Relaxed structures: Pa-3 RuSe2(100) on Fd-3m Si(100)

2 cells of RuSe2(100) on 5 of Si(100), with [01-1] along [01-3]; the film is strained by +1.9% and +1.9% in the plane and −0.8% along its normal. The learned potential PET-MAD placed the film on the substrate, for up to three pairs of terminations. DFT then relaxed up to 6 Å on each side of the interface, with the rest of the substrate held and the rest of the film rigid, and the same atoms of each slab alone.

The interface (10 H, 32 Ru, 64 Se and 85 Si atoms), relaxed in r2SCAN+rVV10:
191
Lattice="3.8403 7.6806 0 -7.6806 3.8403 0 0 0 60.48" pbc="T T F"
H -1.918 1.659 6.893
H -5.758 5.5 6.893
H -1.918 5.5 6.893
H 1.923 5.5 6.893
H -1.918 9.34 6.893
H -5.766 3.691 8.043
H -1.926 3.691 8.043
H -5.766 7.531 8.043
H -1.926 7.531 8.043
H 1.915 7.531 8.043
Si -1.92 2.223 8.267
Si -5.761 6.063 8.267
Si -1.92 6.063 8.267
Si 1.92 6.063 8.267
Si -1.92 9.904 8.267
Si -0.001 1.895 9.558
Si -3.842 5.736 9.558
Si -0.001 5.736 9.558
Si -3.842 9.576 9.558
Si -0.001 9.576 9.558
Si -3.84 3.818 10.915
Si 0 3.818 10.915
Si -3.84 7.658 10.915
Si 0 7.658 10.915
Si -3.84 11.498 10.915
Si -5.761 3.842 12.271
Si -1.921 3.842 12.271
Si 1.92 3.842 12.271
Si -1.921 7.683 12.271
Si 1.92 7.683 12.271
Si -1.92 1.92 13.625
Si -5.76 5.76 13.625
Si -1.92 5.76 13.625
Si 1.92 5.76 13.625
Si -1.92 9.601 13.625
Si -3.84 1.92 14.983
Si 0 1.92 14.983
Si -3.84 5.76 14.983
Si 0 5.76 14.983
Si -3.84 9.601 14.983
Si 0 0 16.341
Si -3.84 3.84 16.341
Si 0 3.84 16.341
Si -3.84 7.681 16.341
Si 0 7.681 16.341
Si -5.76 3.84 17.699
Si -1.92 3.84 17.699
Si 1.92 3.84 17.699
Si -1.92 7.681 17.699
Si 1.92 7.681 17.699
Si -1.92 1.92 19.056
Si -5.76 5.76 19.056
Si -1.92 5.76 19.056
Si 1.92 5.76 19.056
Si -1.92 9.601 19.056
Si -3.84 1.92 20.414
Si 0 1.92 20.414
Si -3.84 5.76 20.414
Si 0 5.76 20.414
Si -3.84 9.601 20.414
Si 0 0 21.772
Si -3.84 3.84 21.772
Si 0 3.84 21.772
Si -3.84 7.681 21.772
Si 0 7.681 21.772
Si -5.76 3.84 23.13
Si -1.92 3.84 23.13
Si 1.92 3.84 23.13
Si -1.92 7.681 23.13
Si 1.92 7.681 23.13
Si -1.92 1.92 24.487
Si -5.76 5.76 24.487
Si -1.92 5.76 24.487
Si 1.92 5.76 24.487
Si -1.92 9.601 24.487
Si -3.839 5.711 25.797
Si -3.852 9.696 25.831
Si -0.024 1.969 25.852
Si 0.012 5.767 25.902
Si 0.026 9.507 25.855
Si -3.828 7.694 27.014
Si -3.819 3.757 27.137
Si -0.113 0.106 27.255
Si -0.026 3.847 27.276
Si 0.072 7.653 27.36
Si -5.777 3.806 28.43
Si -5.661 7.669 28.449
Si -1.999 7.619 28.48
Si -1.982 3.929 28.633
Si 1.956 7.645 28.92
Si -4.94 5.705 29.503
Si -2.747 9.561 29.524
Si -2.529 5.862 29.928
Si -2.472 2.111 30.035
Si 2.589 5.483 30.017
Se -0.212 4.242 31.513
Se 0.195 7.516 31.518
Se -5.611 5.788 31.702
Se -2.07 10.038 31.684
Ru -3.519 2.211 32.13
Ru 2.163 4.369 32.248
Ru -1.702 6.078 32.199
Ru -7.404 4.231 32.352
Se -3.586 4.685 32.844
Se -1.141 2.353 32.916
Se 2.11 6.688 32.949
Se -3.119 8.08 32.877
Se -6.514 3.777 34.526
Se -0.757 5.697 34.515
Se -5.989 7.178 34.52
Se -0.218 9.065 34.502
Ru -0.726 3.279 35.211
Ru -4.569 5.185 35.171
Ru 1.19 7.12 35.209
Ru -2.642 9.03 35.177
Se -0.707 0.867 35.908
Se -3.146 3.237 35.885
Se -2.607 6.611 35.887
Se -5.059 9.002 35.9
Se -5.49 5.655 37.448
Se 0.271 7.575 37.448
Se -0.265 4.195 37.453
Se -2.185 9.956 37.453
Ru -3.607 2.311 38.153
Ru -7.446 4.232 38.152
Ru -1.685 6.152 38.152
Ru -5.528 8.072 38.153
Se -3.647 4.731 38.85
Se 2.114 6.651 38.85
Se -1.192 2.349 38.851
Se -3.112 8.109 38.851
Se -6.527 3.771 40.407
Se -0.766 5.691 40.407
Se -5.992 7.146 40.406
Se -0.232 9.067 40.406
Ru -0.728 3.273 41.105
Ru -4.569 5.191 41.105
Ru 1.192 7.111 41.105
Ru -2.648 9.034 41.105
Se -0.69 0.854 41.806
Se -3.144 3.234 41.805
Se -2.61 6.615 41.806
Se -5.065 8.994 41.805
Se -0.265 4.195 43.362
Se -5.49 5.655 43.357
Se 0.271 7.575 43.357
Se -2.185 9.956 43.362
Ru -3.607 2.311 44.062
Ru -7.446 4.232 44.061
Ru -1.685 6.152 44.061
Ru -5.528 8.072 44.062
Se -1.192 2.349 44.76
Se -3.647 4.731 44.759
Se 2.114 6.651 44.759
Se -3.112 8.109 44.76
Se -6.527 3.771 46.316
Se -0.766 5.691 46.316
Se -5.992 7.146 46.315
Se -0.232 9.067 46.315
Ru -0.728 3.273 47.014
Ru -4.569 5.191 47.014
Ru 1.192 7.111 47.014
Ru -2.648 9.034 47.014
Se -0.69 0.854 47.715
Se -3.144 3.234 47.714
Se -2.61 6.615 47.715
Se -5.065 8.994 47.714
Se -0.256 4.226 49.269
Se -5.513 5.674 49.268
Se 0.248 7.594 49.268
Se -2.177 9.986 49.269
Ru -3.614 2.32 49.972
Ru -7.448 4.243 49.971
Ru -1.688 6.163 49.971
Ru -5.534 8.08 49.972
Se -1.189 2.344 50.645
Se -3.638 4.729 50.645
Se 2.122 6.65 50.645
Se -3.109 8.104 50.645
Se -6.505 3.734 52.308
Se -0.744 5.654 52.308
Se -5.984 7.106 52.309
Se -0.223 9.026 52.309
Ru -0.773 3.163 52.792
Ru -4.463 5.132 52.792
Ru 1.297 7.052 52.792
Ru -2.693 8.924 52.792
Se -0.734 0.856 53.578
Se -3.108 3.264 53.576
Se -2.654 6.616 53.578
Se -5.028 9.025 53.576

The strained slab of Pa-3 RuSe2(100) alone (32 Ru and 64 Se atoms), relaxed in r2SCAN+rVV10:
96
Lattice="3.8403 7.6806 0 -7.6806 3.8403 0 0 0 35.84" pbc="T T F"
Se -0.228 4.239 6.926
Se -5.539 5.669 6.926
Se 0.222 7.59 6.926
Se -2.148 9.999 6.926
Ru -3.644 2.212 7.7
Ru -7.349 4.177 7.7
Ru -1.589 6.097 7.7
Ru -5.565 7.972 7.7
Se -1.181 2.308 8.226
Se -3.617 4.696 8.225
Se 2.143 6.616 8.225
Se -3.101 8.069 8.226
Se -6.51 3.774 9.845
Se -0.749 5.694 9.845
Se -5.995 7.147 9.845
Se -0.234 9.067 9.845
Ru -0.728 3.279 10.528
Ru -4.562 5.201 10.527
Ru 1.198 7.121 10.527
Ru -2.648 9.039 10.528
Se -0.698 0.862 11.237
Se -3.137 3.249 11.238
Se -2.618 6.623 11.237
Se -5.057 9.01 11.238
Se -0.263 4.2 12.789
Se -5.488 5.659 12.784
Se 0.272 7.579 12.784
Se -2.183 9.96 12.789
Ru -3.606 2.316 13.488
Ru -7.444 4.237 13.487
Ru -1.684 6.157 13.487
Ru -5.526 8.076 13.488
Se -1.19 2.353 14.186
Se -3.645 4.736 14.185
Se 2.115 6.656 14.185
Se -3.11 8.114 14.186
Se -6.525 3.776 15.742
Se -0.765 5.696 15.742
Se -5.991 7.151 15.742
Se -0.23 9.071 15.742
Ru -0.727 3.278 16.441
Ru -4.567 5.196 16.441
Ru 1.193 7.116 16.441
Ru -2.647 9.039 16.441
Se -0.688 0.859 17.142
Se -3.143 3.238 17.14
Se -2.608 6.619 17.142
Se -5.063 8.998 17.14
Se -0.263 4.2 18.698
Se -5.488 5.659 18.693
Se 0.272 7.579 18.693
Se -2.183 9.96 18.698
Ru -3.606 2.316 19.397
Ru -7.444 4.237 19.396
Ru -1.684 6.157 19.396
Ru -5.526 8.076 19.397
Se -1.19 2.353 20.095
Se -3.645 4.736 20.094
Se 2.115 6.656 20.094
Se -3.11 8.114 20.095
Se -6.525 3.776 21.651
Se -0.765 5.696 21.651
Se -5.991 7.151 21.651
Se -0.23 9.071 21.651
Ru -0.727 3.278 22.35
Ru -4.567 5.196 22.35
Ru 1.193 7.116 22.35
Ru -2.647 9.039 22.35
Se -3.143 3.238 23.049
Se -5.063 8.998 23.049
Se -0.688 0.859 23.051
Se -2.608 6.619 23.051
Se -0.255 4.23 24.605
Se -5.511 5.679 24.603
Se 0.249 7.599 24.603
Se -2.175 9.991 24.605
Ru -3.612 2.324 25.308
Ru -7.447 4.248 25.307
Ru -1.686 6.168 25.307
Ru -5.532 8.085 25.308
Se -1.187 2.348 25.98
Se -3.636 4.734 25.981
Se 2.124 6.654 25.981
Se -3.108 8.109 25.98
Se -6.503 3.739 27.644
Se -0.743 5.659 27.644
Se -5.982 7.11 27.645
Se -0.221 9.03 27.645
Ru -0.772 3.168 28.128
Ru -4.462 5.136 28.127
Ru 1.299 7.057 28.127
Ru -2.692 8.928 28.128
Se -0.732 0.86 28.913
Se -3.106 3.269 28.911
Se -2.652 6.621 28.913
Se -5.026 9.03 28.911
